Relaxed point defects in LiPrTiO4 (P4/nmm)

Each is one defect in a periodic cell, named by the atoms that it adds and removes. Nearby atoms may have rearranged, and its site needn't be the most stable one. Unless it was free, the lattice is the bulk crystal's, which may come from another functional.

One interstitial Li atom (Li17O64Pr16Ti16, charge +1), relaxed in r2SCAN:
113
Lattice="7.4502 7.4502 0 -7.4502 7.4502 0 0 0 12.2077" pbc="T T T"
Li 0.932 6.527 0.01
Li -0.921 8.38 0.013
Li 2.785 8.38 0.013
Li 0.932 10.233 0.011
Li 2.796 12.09 -0.001
O -0.929 2.793 0.727
O 2.792 2.79 0.727
O -4.656 6.52 0.727
O -0.932 13.967 0.726
O -0.929 6.519 0.754
O 2.792 6.521 0.754
O -0.927 10.241 0.754
O 2.79 10.238 0.753
Li 0.934 0.935 1.889
Ti -0.965 2.828 2.515
Ti -4.621 6.483 2.515
Ti -0.922 6.526 2.537
Ti 2.786 6.527 2.537
Ti -0.922 10.234 2.537
Ti 2.784 10.234 2.537
Ti -4.621 10.277 2.515
Ti -0.964 13.933 2.514
O -0.877 0.93 2.934
O 0.932 2.739 2.938
O -6.518 6.571 2.94
O -4.71 8.38 2.937
O -0.926 4.657 3.035
O 2.79 4.656 3.034
O -2.792 6.523 3.036
O 0.932 6.515 3.035
O 4.657 6.522 3.036
O -0.934 8.38 3.031
O 2.798 8.38 3.032
O -2.792 10.237 3.038
O 0.931 10.245 3.033
O 4.655 10.238 3.037
O -0.926 12.104 3.035
O 2.79 12.104 3.033
Pr 0.933 4.635 4.688
Pr -2.794 4.658 4.697
Pr 4.655 4.656 4.696
Pr -2.811 8.378 4.689
Pr 0.932 8.384 4.694
Pr 4.676 8.378 4.689
Pr 0.932 12.121 4.688
Pr 0.929 0.93 4.762
O -0.901 2.763 5.172
O -4.687 6.548 5.173
O -0.934 6.513 5.176
O 2.798 6.514 5.177
O 6.548 6.548 5.172
O -4.687 10.211 5.171
O -0.937 10.248 5.176
O 2.8 10.248 5.176
O 0.931 8.377 7.045
O 0.931 4.633 7.055
O -2.793 4.652 7.051
O -6.515 8.38 7.1
O -2.819 8.382 7.055
O 4.679 8.383 7.055
O -2.792 12.106 7.051
O 0.931 12.132 7.055
Pr -0.937 6.514 7.547
Pr 2.798 6.514 7.546
Pr -0.932 10.246 7.546
Pr 2.795 10.246 7.545
Pr -0.925 2.787 7.574
Pr 2.789 2.79 7.573
Pr -4.66 6.522 7.574
Pr 6.525 6.526 7.573
O -0.931 4.655 9.205
O 2.794 4.656 9.206
O -2.794 6.518 9.207
O 0.931 6.52 9.193
O 4.657 6.517 9.207
O -0.929 8.38 9.19
O 2.792 8.38 9.19
O -2.793 10.243 9.208
O 0.932 10.24 9.193
O 4.656 10.242 9.209
O -0.93 12.106 9.205
O 2.794 12.105 9.205
O -0.925 0.93 9.256
O 0.932 2.787 9.258
O -6.518 6.523 9.261
O -4.661 8.381 9.256
Ti -2.794 4.655 9.698
Ti 0.931 4.669 9.696
Ti -2.78 8.38 9.696
Ti 0.932 8.38 9.688
Ti 4.643 8.38 9.696
Ti -2.793 12.105 9.699
Ti 0.932 12.091 9.696
Ti 0.932 0.931 9.752
O -2.793 4.657 11.486
O 0.93 4.686 11.483
O -2.763 8.379 11.483
O 0.933 8.382 11.476
O 4.624 8.379 11.483
O -2.792 12.107 11.487
O 0.931 12.072 11.483
O 0.932 0.932 11.57
Li 0.928 2.857 12.128
Li -4.592 8.383 12.13
Li 6.454 8.382 12.132
Li 0.932 13.905 12.128
Li -0.934 4.672 12.205
Li 2.796 4.669 12.205
Li -2.779 6.516 12.204
Li 4.642 6.515 12.204
Li -2.778 10.246 12.203
Li 4.64 10.246 12.201
Li -0.933 12.09 12.206

One interstitial Pr atom (Li16O64Pr17Ti16, charge +3), loosely relaxed in r2SCAN:
113
Lattice="7.4502 7.4502 0 -7.4502 7.4502 0 0 0 12.2077" pbc="T T T"
Li -0.909 4.695 0.035
Li 2.761 4.677 0.032
Li 4.626 6.543 0.031
Li -2.772 6.554 0.032
Li -2.756 10.216 0.037
Li 4.618 10.216 0.027
Li -0.895 12.079 0.04
Li 2.761 12.08 0.042
O -0.805 2.665 0.784
O -0.92 6.534 0.755
O 2.78 6.531 0.753
O -4.773 6.641 0.794
O 6.641 6.64 0.791
O -4.775 10.115 0.79
O -0.911 10.228 0.757
O 2.777 10.225 0.755
Pr -6.512 8.373 1.416
Ti -0.902 6.545 2.531
Ti 2.767 6.544 2.529
Ti -0.9 10.212 2.533
Ti 2.766 10.211 2.531
Ti -1.003 2.864 2.601
Ti -4.578 6.44 2.61
Ti -4.58 10.315 2.606
Ti -1.005 13.892 2.606
O -0.885 0.928 3.035
O 0.933 2.747 3.038
O -0.928 4.669 3.023
O 2.794 4.67 3.029
O -2.774 6.517 3.038
O 0.933 6.514 3.04
O 4.64 6.518 3.032
O -6.517 6.557 3.042
O -4.697 8.378 3.043
O -0.93 8.378 3.04
O 2.796 8.378 3.04
O -2.774 10.239 3.033
O 0.934 10.241 3.045
O 4.641 10.237 3.03
O -0.927 12.087 3.029
O 2.795 12.085 3.03
Pr -2.79 4.652 4.72
Pr 0.931 4.664 4.714
Pr -2.775 8.377 4.714
Pr 0.928 8.376 4.709
Pr 4.653 8.377 4.713
Pr -2.79 12.106 4.72
Pr 0.931 12.093 4.715
Pr 0.926 0.929 4.831
O -0.928 2.792 5.168
O -4.66 6.52 5.17
O -0.935 6.501 5.172
O 2.802 6.509 5.172
O -4.656 10.237 5.17
O 2.805 10.248 5.172
O -0.94 10.252 5.173
O -0.927 13.969 5.169
O -2.791 4.655 7.049
O 4.654 4.659 7.049
O 0.933 8.384 7.03
O 0.934 4.634 7.075
O -2.809 8.375 7.076
O 4.666 8.377 7.074
O 0.933 12.121 7.078
O -6.512 8.376 7.223
Pr -0.927 6.516 7.531
Pr 2.791 6.514 7.534
Pr -0.935 10.243 7.532
Pr 2.802 10.242 7.535
Pr -0.976 2.832 7.572
Pr -4.621 6.476 7.577
Pr -4.613 10.285 7.577
Pr -0.964 13.927 7.572
O -0.906 8.379 9.15
O 2.773 8.378 9.149
O -2.802 2.803 9.217
O -4.645 4.644 9.208
O -0.942 4.666 9.209
O 2.806 4.663 9.215
O -2.785 6.507 9.211
O 0.932 6.541 9.154
O 4.65 6.505 9.212
O 6.486 8.38 9.248
O 0.933 10.217 9.152
O -2.783 10.253 9.21
O -0.94 12.094 9.208
O 0.928 2.826 9.261
O -4.624 8.383 9.26
O 0.931 13.935 9.28
Ti 0.93 0.932 9.457
Ti -2.724 8.38 9.65
Ti -2.794 4.655 9.745
Ti 0.931 4.725 9.651
Ti 0.933 8.379 9.68
Ti 4.589 8.379 9.651
Ti 0.933 12.033 9.651
Ti -2.792 12.104 9.745
O 0.927 0.939 11.324
O 0.925 4.736 11.444
O -2.712 8.384 11.441
O 4.573 8.378 11.443
O 0.933 12.022 11.443
O -2.794 4.658 11.538
O 0.934 8.38 11.462
O -2.789 12.104 11.539
Li 0.889 2.898 11.643
Li -4.554 8.416 11.632
Li 0.932 13.872 11.606
Li 6.41 8.389 11.662
Li 0.931 6.544 12.198
Li -0.903 8.38 12.199
Li 2.767 8.377 12.2
Li 0.933 10.215 12.196

One interstitial Pr atom (Li16O64Pr17Ti16, charge +2, atomic moments summing to 0.9 μB), loosely relaxed in r2SCAN:
113
Lattice="7.4502 7.4502 0 -7.4502 7.4502 0 0 0 12.2077" pbc="T T T"
Li -0.91 4.684 0.046
Li 2.762 4.671 0.042
Li 0.93 6.542 0.008
Li 4.632 6.542 0.04
Li -2.779 6.552 0.041
Li -0.905 8.38 0.011
Li 2.768 8.377 0.012
Li -2.762 10.218 0.045
Li 0.933 10.217 0.006
Li 4.628 10.216 0.037
Li -0.896 12.087 0.05
Li 2.763 12.086 0.052
O -0.923 6.53 0.749
O 2.782 6.527 0.747
O 2.78 10.227 0.749
O -0.814 2.674 0.762
O -4.765 6.634 0.771
O 6.633 6.637 0.767
O -4.767 10.125 0.766
O -0.913 10.231 0.751
Pr -6.511 8.378 1.425
Ti -0.907 6.54 2.535
Ti 2.77 6.539 2.533
Ti -0.905 10.217 2.537
Ti 2.771 10.215 2.535
Ti -1 2.86 2.595
Ti -4.58 6.444 2.602
Ti 6.447 6.446 2.599
Ti -4.583 10.311 2.598
O -0.894 0.928 3.034
O 0.933 2.747 3.04
O -0.927 4.667 3.031
O 2.791 4.667 3.034
O -2.774 6.518 3.049
O 4.64 6.518 3.044
O -6.517 6.559 3.042
O -4.688 8.378 3.037
O -0.926 8.378 3.046
O 2.791 8.377 3.045
O -2.775 10.239 3.043
O 4.642 10.237 3.042
O -0.925 12.089 3.034
O 2.792 12.087 3.033
O 0.932 6.514 3.056
O 0.933 10.241 3.061
Pr -2.794 4.653 4.698
Pr 0.933 4.655 4.695
Pr -2.785 8.38 4.696
Pr 0.932 8.377 4.694
Pr 4.652 8.378 4.696
Pr -2.793 12.103 4.698
Pr 0.935 12.102 4.696
Pr -6.518 8.381 4.824
O -0.921 2.783 5.183
O -4.666 6.527 5.185
O -0.94 6.501 5.178
O 2.806 6.505 5.177
O -4.665 10.23 5.184
O -0.942 10.255 5.178
O 2.808 10.253 5.177
O -0.921 13.976 5.184
O -2.791 4.651 7.043
O 0.933 8.379 7.026
O -2.793 12.105 7.042
O 0.932 4.641 7.075
O -2.804 8.379 7.076
O 4.663 8.38 7.073
O 0.931 12.123 7.078
O -6.513 8.372 7.231
Pr -0.929 6.517 7.527
Pr 2.795 6.514 7.527
Pr -0.927 10.241 7.526
Pr 2.795 10.24 7.527
Pr -0.975 2.832 7.569
Pr 2.836 2.836 7.568
Pr -4.613 6.476 7.568
Pr 6.477 6.477 7.569
O -0.905 8.379 9.149
O 2.771 8.378 9.148
O -2.803 2.802 9.212
O -4.645 4.644 9.204
O -0.942 4.666 9.206
O 2.806 4.663 9.211
O -2.785 6.507 9.21
O 0.932 6.542 9.153
O 4.649 6.505 9.21
O 6.485 8.379 9.247
O 0.934 10.216 9.152
O -2.782 10.253 9.207
O -0.94 12.094 9.205
O 0.928 2.827 9.259
O -4.624 8.384 9.259
O 0.932 13.935 9.278
Ti 0.929 0.933 9.458
Ti 0.931 4.725 9.649
Ti -2.723 8.38 9.648
Ti 4.588 8.378 9.649
Ti 0.933 12.032 9.649
Ti -2.794 4.655 9.741
Ti 0.933 8.379 9.684
Ti -2.792 12.104 9.741
O 0.928 0.939 11.322
O 0.925 4.737 11.439
O -2.711 8.384 11.438
O 4.573 8.377 11.439
O 0.933 12.023 11.439
O -2.793 4.656 11.533
O 0.933 8.38 11.465
O -2.789 12.105 11.533
Li -4.553 8.419 11.644
Li 0.936 13.872 11.618
Li 0.895 2.899 11.658
Li 6.408 8.38 11.677

One interstitial Ti atom (Li16O64Pr16Ti17, charge +4), loosely relaxed in r2SCAN:
113
Lattice="7.4502 7.4502 0 -7.4502 7.4502 0 0 0 12.2077" pbc="T T T"
Li 0.933 6.555 -0.001
Li -0.895 8.384 0.001
Li 2.761 8.383 0
O 6.425 6.439 0.636
O -4.568 6.46 0.644
O -0.949 2.838 0.668
O 2.805 2.818 0.678
O -0.919 6.53 0.76
O 2.783 6.532 0.759
O -0.918 10.234 0.758
O 2.784 10.232 0.756
Ti 0.943 0.963 1.743
Ti -1.055 2.925 2.446
Ti -4.52 6.391 2.418
Ti 6.387 6.391 2.41
Ti 2.921 2.924 2.457
Ti -0.896 6.558 2.53
Ti 2.763 6.559 2.528
Ti -0.892 10.215 2.527
Ti 2.759 10.213 2.525
O -0.768 0.929 2.646
O -6.517 6.681 2.6
O 0.931 2.639 2.722
O -4.814 8.378 2.68
O -0.906 4.664 3.038
O 2.772 4.666 3.035
O -2.79 6.549 3.046
O 0.933 6.519 3.045
O 4.658 6.552 3.043
O -0.931 8.385 3.046
O 2.797 8.385 3.047
O -2.786 10.222 3.03
O 4.654 10.219 3.029
O -0.898 12.11 3.036
O 2.766 12.108 3.03
O 0.933 10.247 3.052
Pr 0.936 4.647 4.732
Pr -2.801 4.66 4.723
Pr 4.662 4.664 4.723
Pr -2.799 8.384 4.734
Pr 0.93 8.383 4.722
Pr 4.67 8.382 4.734
Pr 0.937 12.117 4.736
Pr 0.928 0.93 4.877
O -0.863 2.702 5.125
O -4.767 6.603 5.132
O -4.724 10.155 5.122
O -0.821 14.058 5.134
O -0.938 6.496 5.181
O 2.805 6.501 5.181
O -0.961 10.264 5.181
O 2.826 10.262 5.18
O -2.801 4.665 7.042
O 0.935 8.387 7.042
O -2.776 12.122 7.042
O 0.929 4.56 7.068
O -2.879 8.37 7.069
O 4.733 8.371 7.071
O 0.927 12.173 7.074
O 0.938 0.945 7.176
Pr -0.908 2.769 7.611
Pr 2.769 2.772 7.609
Pr -4.665 6.528 7.615
Pr -0.945 6.516 7.551
Pr 2.81 6.512 7.552
Pr 6.527 6.53 7.616
Pr -0.929 10.252 7.554
Pr 2.795 10.254 7.554
O -2.786 2.787 9.19
O 2.786 4.648 9.182
O -4.658 4.657 9.207
O -0.924 4.65 9.184
O -2.793 6.522 9.208
O 0.932 6.524 9.16
O 4.657 6.519 9.214
O -0.924 8.382 9.162
O 2.79 8.382 9.163
O -2.802 10.236 9.182
O 0.933 10.238 9.174
O -0.929 12.106 9.211
O -0.901 0.924 9.382
O 0.931 2.759 9.419
O -6.519 6.543 9.375
O -4.687 8.376 9.393
Ti 4.649 4.648 9.682
Ti -2.788 4.652 9.682
Ti 0.932 4.699 9.69
Ti -2.75 8.381 9.693
Ti 0.933 8.381 9.674
Ti 4.615 8.38 9.695
Ti 0.932 12.064 9.701
Ti -6.521 8.37 9.879
O -2.775 4.646 11.461
O 4.632 4.632 11.461
O 0.93 4.761 11.471
O -2.691 8.387 11.474
O 0.934 8.382 11.458
O 4.556 8.386 11.476
O 0.933 12.007 11.481
O -6.523 8.357 11.909
Li 0.916 2.968 12.01
Li -4.471 8.368 12.045
Li -0.931 4.719 12.141
Li 2.789 4.707 12.146
Li -2.717 6.506 12.113
Li 4.578 6.497 12.105
Li 6.329 8.368 12.071
Li -2.743 10.244 12.148
Li 4.604 10.251 12.136
Li -0.954 12.034 12.109
Li 2.816 12.041 12.118
Li 0.929 13.771 12.097
Li 0.933 10.211 12.206

One interstitial Ti atom (Li16O64Pr16Ti17, charge +3, atomic moments summing to 0.9 μB), loosely relaxed in r2SCAN:
113
Lattice="7.4502 7.4502 0 -7.4502 7.4502 0 0 0 12.2077" pbc="T T T"
Li 0.933 6.552 0.019
Li -0.898 8.384 0.02
Li 2.766 8.384 0.019
Li 0.933 10.217 0.015
O -4.583 6.478 0.641
O 6.439 6.457 0.633
O -0.924 2.815 0.664
O 2.773 2.786 0.674
O -0.925 6.524 0.762
O 2.79 6.528 0.761
O -0.922 10.239 0.761
O 2.788 10.237 0.76
Ti 0.947 0.982 1.723
Ti -4.557 6.433 2.428
Ti 6.424 6.431 2.417
Ti -1.015 2.89 2.454
Ti 2.881 2.886 2.466
Ti -0.907 6.547 2.536
Ti 2.775 6.549 2.535
Ti -0.903 10.228 2.535
Ti 2.771 10.226 2.534
O -6.518 6.652 2.699
O -0.801 0.93 2.752
O 0.932 2.678 2.832
O -4.779 8.379 2.789
O -0.911 4.658 3.035
O 2.778 4.659 3.026
O -2.796 6.543 3.047
O 0.933 6.517 3.035
O 4.664 6.545 3.045
O -0.935 8.387 3.038
O 2.801 8.387 3.042
O -2.795 10.229 3.019
O 4.663 10.227 3.02
O -0.906 12.119 3.034
O 2.774 12.118 3.027
O 0.934 10.255 3.051
Pr 0.934 4.642 4.712
Pr -2.797 4.656 4.706
Pr -2.817 8.389 4.712
Pr 0.932 8.377 4.703
Pr 4.687 8.388 4.712
Pr -2.789 12.108 4.705
Pr 0.935 12.149 4.713
Pr -6.519 8.373 4.857
O -0.877 2.712 5.16
O -0.936 6.499 5.171
O 2.8 6.493 5.17
O -4.76 6.592 5.164
O -4.706 10.177 5.158
O -0.968 10.259 5.168
O 2.831 10.266 5.168
O -0.825 14.056 5.164
O -2.803 4.672 7.042
O 4.677 4.681 7.041
O 0.935 8.397 7.029
O 0.928 4.567 7.066
O -2.865 8.364 7.064
O 4.718 8.362 7.064
O 0.927 12.149 7.063
O 0.939 0.957 7.181
Pr -0.943 6.514 7.539
Pr 2.809 6.517 7.538
Pr -0.929 10.257 7.54
Pr 2.795 10.253 7.541
Pr -0.907 2.771 7.601
Pr 2.767 2.767 7.6
Pr -4.666 6.53 7.6
Pr -0.924 13.975 7.602
O -2.787 2.788 9.182
O 2.788 4.649 9.174
O -4.657 4.657 9.202
O -0.925 4.652 9.182
O -2.791 6.52 9.207
O 0.933 6.53 9.151
O 4.654 6.517 9.217
O -0.921 8.384 9.155
O 2.786 8.383 9.159
O -2.8 10.236 9.174
O 0.933 10.236 9.172
O -0.931 12.104 9.212
O -6.52 6.533 9.342
O -0.91 0.922 9.361
O 0.93 2.765 9.419
O -4.679 8.373 9.381
Ti -2.788 4.651 9.681
Ti 0.932 4.703 9.681
Ti -2.748 8.381 9.685
Ti 0.933 8.382 9.678
Ti 4.613 8.381 9.688
Ti -2.802 12.096 9.682
Ti 0.932 12.064 9.694
Ti -6.522 8.365 9.851
O -2.773 4.642 11.462
O 4.625 4.624 11.464
O 0.933 4.766 11.464
O -2.688 8.387 11.467
O 0.933 8.381 11.463
O 4.556 8.387 11.47
O 0.934 12.011 11.476
O -6.526 8.35 11.827
Li 0.922 2.946 11.942
Li -4.49 8.352 11.996
Li 6.345 8.353 12.033
Li -2.727 6.503 12.13
Li 4.587 6.494 12.12
Li -0.959 12.044 12.126
Li 2.819 12.053 12.137
Li 0.925 13.783 12.083
Li -0.927 4.701 12.161
Li 2.785 4.69 12.173
Li -2.763 10.238 12.174
Li 4.623 10.249 12.162

O in place of one Li atom (Li15O65Pr16Ti16, charge +1), loosely relaxed in r2SCAN:
112
Lattice="7.4502 7.4502 0 -7.4502 7.4502 0 0 0 12.2077" pbc="T T T"
Li -2.782 2.79 0.009
Li 1.015 2.846 0.027
Li -0.93 4.673 -0.001
Li 0.929 6.523 0.007
Li 4.645 6.503 -0.001
Li -0.885 8.387 0.045
Li 2.788 8.373 -0.001
Li 0.905 10.22 0.005
Li -1.012 12.025 0.002
O -5.185 8.037 0.111
Li 6.482 8.348 0.067
O -4.904 6.659 0.645
O -0.882 2.772 0.695
O -0.921 6.514 0.739
O 2.796 6.524 0.738
O 2.782 10.228 0.701
O 2.788 3.025 0.775
O 6.468 6.479 0.758
O -0.938 10.242 0.752
Ti -0.922 2.8 2.486
Ti 2.789 2.866 2.518
Ti -0.93 6.524 2.516
Ti 2.785 6.531 2.522
Ti 6.483 6.518 2.549
Ti -0.939 10.248 2.528
Ti 2.79 10.248 2.486
Ti -4.707 6.594 2.695
O -4.676 4.696 2.884
O -0.935 0.948 3.003
O -2.793 2.809 2.976
O 0.918 2.813 3.028
O -0.943 4.658 3.001
O -2.821 6.544 2.956
O 0.93 6.524 3.006
O 4.648 6.529 3.041
O -4.682 8.421 3.038
O -0.933 8.388 3.008
O 2.795 8.392 2.996
O 0.936 10.249 3.007
O -2.801 10.264 3.029
O -0.932 12.117 3.037
O 2.789 4.688 3.098
O -6.552 6.554 3.074
Pr -2.794 4.649 4.631
Pr 0.887 0.993 4.702
Pr 0.917 4.672 4.686
Pr 4.651 4.673 4.685
Pr -2.774 8.412 4.661
Pr 0.939 8.381 4.66
Pr 4.653 8.401 4.675
Pr 0.926 12.082 4.662
O -4.656 6.508 5.02
O -0.934 6.507 5.143
O 2.823 10.282 5.134
O -0.919 2.78 5.196
O 2.764 2.777 5.201
O 2.791 6.562 5.182
O 6.512 6.553 5.187
O -0.932 10.247 5.16
O -2.802 4.669 7.011
O 4.655 4.665 7.044
O -2.806 8.347 7.009
O 0.972 8.388 7.02
O 0.966 12.08 7.021
O 0.921 4.648 7.065
O 4.686 8.403 7.067
O 0.928 0.942 7.215
Pr -4.587 6.467 7.506
Pr -0.918 6.506 7.523
Pr 2.794 6.533 7.547
Pr 6.487 6.509 7.545
Pr -0.912 10.235 7.523
Pr 2.81 10.236 7.53
Pr -4.622 10.27 7.546
Pr -0.943 2.802 7.576
O -0.9 8.374 9.115
O 0.962 13.928 9.123
O -2.781 2.794 9.228
O -4.638 4.645 9.207
O -0.929 4.648 9.208
O 2.8 4.658 9.199
O -2.772 6.502 9.187
O 0.937 6.519 9.194
O 4.661 6.523 9.204
O -4.612 8.351 9.174
O 2.803 8.384 9.211
O -2.776 10.238 9.18
O 0.943 10.233 9.174
O -0.922 12.103 9.167
O -0.898 0.909 9.306
O 0.96 2.772 9.265
Ti -6.443 8.333 9.462
Ti -2.786 4.662 9.724
Ti 0.936 4.663 9.69
Ti -2.725 8.377 9.692
Ti 0.942 8.372 9.687
Ti 4.662 8.378 9.721
Ti -2.79 12.1 9.68
Ti 0.929 12.068 9.653
O -2.596 8.375 11.436
O 0.898 12.045 11.447
O -2.82 4.694 11.515
O 0.925 4.685 11.468
O -6.427 8.098 11.535
O 0.93 8.378 11.472
O 4.652 8.371 11.505
O -2.793 12.103 11.455
Li 2.761 12.014 12.097
Li 2.807 4.726 12.156
Li -2.805 6.615 12.186
Li -2.905 10.142 12.204
Li 0.729 13.749 12.204

O in place of one Li atom (Li15O65Pr16Ti16, charge -1), loosely relaxed in r2SCAN:
112
Lattice="7.4502 7.4502 0 -7.4502 7.4502 0 0 0 12.2077" pbc="T T T"
Li 1.019 2.671 0.039
Li 0.891 6.497 0.023
Li 4.698 6.496 0.023
Li -0.898 8.369 0.022
Li 6.487 8.367 0.021
Li -2.88 10.133 0.042
Li 2.796 12.08 0.016
O -0.934 2.788 0.741
O -0.945 6.49 0.736
O 2.796 6.495 0.704
O -0.924 10.241 0.742
O 2.793 10.207 0.713
O -0.918 13.941 0.738
O -4.654 6.4 0.774
O -4.666 9.485 0.824
O 2.809 3.528 0.87
Ti -0.934 2.775 2.522
Ti -4.655 6.494 2.524
Ti -0.939 6.492 2.515
Ti 2.795 6.467 2.5
Ti -0.927 10.225 2.523
Ti 2.794 10.211 2.501
Ti -0.922 13.942 2.516
Ti -4.656 10.204 2.614
O 0.93 2.773 3.029
O -0.936 4.63 3.027
O -2.787 6.487 3.031
O 0.931 6.492 2.989
O 4.658 6.492 2.99
O 2.794 8.347 2.99
O -0.928 8.357 2.993
O 6.518 8.358 2.994
O -2.791 10.221 3.03
O 0.936 10.212 3.007
O 4.653 10.212 3.006
O -0.926 12.081 3.028
O 2.794 12.062 3.012
O 0.926 13.937 3.031
O 2.794 4.672 3.158
O -4.656 8.319 3.156
Pr -2.815 4.622 4.663
Pr 0.918 4.647 4.675
Pr -6.543 8.346 4.672
Pr -2.768 8.347 4.67
Pr 0.941 8.352 4.658
Pr 4.647 8.351 4.658
Pr -2.781 12.097 4.675
Pr 0.955 12.073 4.665
O -4.656 10.225 5.14
O -0.929 2.758 5.156
O -4.654 6.404 5.189
O -0.905 6.51 5.163
O 6.494 6.51 5.162
O 2.793 6.566 5.183
O -0.932 10.209 5.156
O 2.795 10.22 5.154
O -2.774 4.615 7.027
O 0.953 4.646 7.043
O 4.637 4.646 7.042
O -6.488 8.337 7.022
O -2.824 8.333 7.021
O 0.965 8.396 7.025
O 4.624 8.396 7.025
O 0.913 12.061 7.027
Pr -0.96 2.777 7.517
Pr -4.658 6.513 7.538
Pr -0.942 6.497 7.523
Pr 2.793 6.51 7.534
Pr -4.656 10.216 7.53
Pr -0.901 10.224 7.517
Pr 2.795 10.207 7.528
Pr -0.915 13.947 7.521
O 0.916 2.78 9.137
O 4.668 6.504 9.148
O -0.913 8.363 9.109
O 6.502 8.363 9.107
O -2.777 10.23 9.137
O -0.953 4.637 9.153
O 2.795 4.64 9.242
O -2.794 6.497 9.179
O 0.921 6.504 9.152
O 2.795 8.349 9.205
O -4.655 8.38 9.204
O 0.942 10.222 9.205
O 4.647 10.222 9.206
O -0.907 12.086 9.151
O 2.795 12.087 9.163
O 0.933 13.946 9.179
Ti 0.903 4.634 9.636
Ti -2.763 12.085 9.635
Ti 0.919 0.918 9.668
Ti -2.803 4.643 9.683
Ti -2.779 8.37 9.67
Ti 0.923 8.359 9.674
Ti 4.666 8.358 9.673
Ti 0.943 12.093 9.682
O 0.74 0.922 11.404
O 0.874 4.673 11.41
O -2.599 8.376 11.405
O -2.732 12.128 11.408
O -2.801 4.637 11.463
O 4.667 8.347 11.464
O 0.923 8.351 11.465
O 0.943 12.087 11.462
Li 2.794 4.881 11.82
Li -0.945 4.642 12.19
Li -6.416 6.627 12.197
Li -2.895 6.63 12.196
Li 2.795 8.349 12.181
Li 0.932 10.228 12.185
Li 4.658 10.226 12.185
Li -0.913 12.094 12.19

O in place of one Li atom (Li15O65Pr16Ti16, charge -3), loosely relaxed in r2SCAN:
112
Lattice="7.4502 7.4502 0 -7.4502 7.4502 0 0 0 12.2077" pbc="T T T"
Li 0.93 6.529 0.016
Li 4.676 6.539 0.018
Li -0.908 8.379 0.045
Li 2.802 8.381 0.003
Li 6.492 8.393 0.02
Li 0.928 10.241 0.005
Li 4.667 10.225 0.017
Li 1.498 2.145 0.077
Li -6.165 6.961 0.141
O 2.957 3.124 0.692
O -4.521 6.173 0.694
O -0.929 6.483 0.706
O 2.807 6.55 0.715
O 2.796 10.215 0.712
O -0.922 10.278 0.706
O -0.969 2.775 0.761
O 6.514 6.539 0.76
O -5.378 8.372 1.405
Ti -4.716 6.783 2.362
Ti -4.72 9.971 2.363
Ti -0.925 2.792 2.527
Ti -0.969 6.509 2.488
Ti 2.784 6.46 2.514
Ti -0.97 10.25 2.489
Ti 2.784 10.302 2.513
Ti -0.924 13.969 2.533
O -0.884 8.38 2.944
O -2.8 2.803 3.026
O 2.778 4.648 2.989
O -0.955 4.664 3.023
O 0.914 6.511 2.993
O 4.652 6.51 3.027
O -2.819 6.59 2.958
O 2.788 8.382 3.008
O 6.492 8.38 3.008
O -2.818 10.169 2.96
O 0.914 10.249 2.999
O -0.955 12.096 3.02
O 2.776 12.112 2.995
O 0.926 13.968 3.049
O 0.927 2.791 3.051
O -4.594 8.381 3.585
Pr 0.967 4.647 4.636
Pr 4.586 4.6 4.62
Pr -2.867 4.71 4.621
Pr 0.95 8.379 4.606
Pr 4.623 8.384 4.625
Pr 0.967 12.11 4.639
Pr 0.858 0.934 4.711
Pr -2.654 8.378 4.713
O 2.771 6.512 5.144
O 2.778 10.247 5.147
O -0.927 2.751 5.162
O -0.956 6.565 5.156
O 6.534 6.56 5.156
O -0.963 10.194 5.154
O 2.786 3.043 5.293
O -4.672 6.27 5.294
O -2.735 4.642 7.032
O 0.858 4.723 7.029
O 0.967 8.384 6.997
O 4.539 8.375 6.988
O 0.859 12.022 7.03
O -2.732 12.127 7.028
O -6.441 8.392 7.061
O -2.827 8.378 7.068
Pr -0.942 2.849 7.498
Pr -0.922 6.503 7.527
Pr 2.783 6.538 7.503
Pr 2.775 10.219 7.5
Pr -0.92 10.254 7.524
Pr -0.958 13.915 7.493
Pr -4.629 6.507 7.556
Pr -4.64 10.257 7.561
O 6.472 8.379 8.995
O 0.919 2.815 9.131
O 4.652 6.527 9.145
O -0.915 8.381 9.127
O 4.652 10.234 9.139
O 0.918 13.938 9.093
O -0.926 4.66 9.186
O 2.802 4.671 9.163
O -2.779 6.507 9.208
O 0.936 6.535 9.158
O -4.653 8.378 9.231
O 2.788 8.382 9.199
O 0.935 10.229 9.176
O -2.78 10.254 9.206
O -0.929 12.102 9.185
O 2.801 12.09 9.166
Ti 0.887 0.922 9.537
Ti 4.659 8.38 9.636
Ti -2.775 4.638 9.666
Ti 0.937 4.667 9.668
Ti 4.672 4.673 9.668
Ti -2.784 8.38 9.7
Ti 0.919 8.379 9.681
Ti 0.935 12.099 9.664
O 0.642 0.885 11.252
O -2.736 4.568 11.429
O 4.715 4.742 11.432
O 0.945 4.755 11.422
O -2.63 8.382 11.44
O 4.677 8.38 11.428
O 0.937 12.044 11.425
O 0.92 8.379 11.471
Li 2.799 12.001 12.132
Li -0.854 4.574 12.186
Li 2.79 4.756 12.152
Li -2.836 6.533 12.163
Li -2.816 10.232 12.16
Li -0.866 12.179 12.189
